Relaxed crystal structures

Li2FeO3 (C2), relaxed in r2SCAN+U:
{"group": "C2", "cell": {"a": 5.009, "b": 8.672, "c": 5.01, "beta": 109.6}, "sites": [["Fe", "2a", 0, 0.167, 0], ["Fe", "2a", 0, 0.8337, 0], ["Li", "2a", 0, 0.5013, 0], ["Li", "2b", 0, -0.0139, 0.5], ["Li", "2b", 0, 0.6682, 0.5], ["Li", "2b", 0, 0.3422, 0.5], ["O", "4c", 0.22, 0.9916, 0.2313], ["O", "4c", 0.2678, 0.3282, 0.2229], ["O", "4c", 0.2382, 0.685, 0.2287]]}

LiFe3O6 (P-31m), relaxed in r2SCAN+U:
{"group": "P-31m", "cell": {"a": 5.07, "c": 5.127}, "sites": [["Li", "1a", 0, 0, 0], ["Fe", "1b", 0, 0, 0.5], ["Fe", "2d", "1/3", "2/3", 0.5], ["O", "6k", 0.3068, 0, 0.3024]]}

Li4FeO5 (I4/m), relaxed in r2SCAN+U:
{"group": "I4/m", "cell": {"a": 6.435, "c": 3.993}, "sites": [["Fe", "2a", 0, 0, 0], ["O", "2b", 0, 0, 0.5], ["O", "8h", 0.2705, 0.0817, 0], ["Li", "8h", 0.2021, 0.4109, 0]]}

Li3Fe2O5 (C2/m), relaxed in r2SCAN+U:
{"group": "C2/m", "cell": {"a": 5.005, "b": 14.718, "c": 5.014, "beta": 108.22}, "sites": [["Li", "2a", 0, 0, 0], ["Fe", "4g", 0, 0.4036, 0], ["Fe", "4g", 0, 0.1978, 0], ["Li", "2d", 0, 0.5, 0.5], ["Li", "4h", 0, 0.0937, 0.5], ["Li", "4h", 0, 0.301, 0.5], ["O", "4i", 0.232, 0.5, 0.2366], ["O", "8j", 0.2436, 0.3026, 0.2333], ["O", "8j", 0.2669, 0.1034, 0.221]]}
